Relaxed point defects in Zr3NiAs2 (Pnma)

Each is one defect in a periodic cell, named by the atoms that it adds and removes. Nearby atoms may have rearranged, and its site needn't be the most stable one. Unless it was free, the lattice is the bulk crystal's, which may come from another functional.

One interstitial Br atom (As24BrNi12Zr36), relaxed in r2SCAN with the lattice free:
73
Lattice="-0.1399 -0.0001 10.7252 10.8955 0.0001 -0.1449 -0.0001 11.3082 0.0001" pbc="T T T"
Zr 4.131 4.693 0.635
Zr 4.188 0.907 0.659
Zr 4.188 8.48 0.66
Ni 6.781 4.693 1.091
Zr 0.588 0.905 1.228
Zr 0.605 4.693 1.213
Zr 0.588 8.482 1.229
Ni 7.023 0.962 1.566
Zr 8.902 2.726 1.649
Zr 8.902 6.66 1.649
Ni 7.023 8.425 1.566
Zr 8.759 10.347 1.765
As 5.607 2.804 1.993
As 5.607 6.582 1.993
As 5.711 10.347 2.015
Zr 3.083 2.767 3.14
Br 7.933 4.693 3.057
Zr 3.083 6.619 3.14
Zr 3.071 10.347 3.056
As 0.237 2.778 3.288
As 0.237 6.609 3.288
As 0.182 10.347 3.301
Ni 1.366 4.693 3.939
Ni 1.285 0.896 4.04
Ni 1.285 8.49 4.04
Zr 5.874 0.954 4.059
Zr 5.873 8.432 4.059
Zr 5.621 4.693 4.217
Zr 9.36 0.936 4.455
Zr 9.36 8.45 4.455
Zr 9.796 4.693 4.691
As 3.252 0.903 5.319
As 3.252 8.483 5.319
As 3.133 4.693 5.445
As 7.31 10.347 5.439
As 7.241 2.762 5.576
As 7.241 6.625 5.576
Zr 1.177 2.765 6.02
Zr 1.177 6.622 6.02
Zr 1.168 10.347 5.997
Ni 9.381 10.347 6.429
Ni 9.374 2.814 6.479
Ni 9.374 6.572 6.479
Zr 4.684 2.794 6.692
Zr 4.684 6.593 6.692
Zr 4.749 10.347 6.661
As 10.497 0.912 7.171
As 10.497 8.474 7.171
As 10.557 4.693 7.281
Zr 7.64 0.885 7.603
Zr 7.677 4.693 7.604
Zr 7.64 8.501 7.604
Zr 2.176 0.929 8.447
Zr 2.232 4.693 8.41
Zr 2.176 8.458 8.447
As 5.052 0.913 8.683
As 5.084 4.693 8.673
As 5.052 8.473 8.683
Zr 10.271 2.767 9.216
Zr 10.271 6.619 9.216
Zr 10.3 10.347 9.201
Ni 3.885 10.347 9.331
Ni 3.93 2.815 9.4
Ni 3.93 6.571 9.4
Zr 6.612 2.767 10.008
Zr 6.612 6.62 10.008
Zr 6.574 10.347 10.052
As 8.655 0.875 10.378
As 8.696 4.693 10.36
As 8.655 8.511 10.378
As 1.967 2.792 10.645
As 1.967 6.594 10.645
As 1.996 10.347 10.675
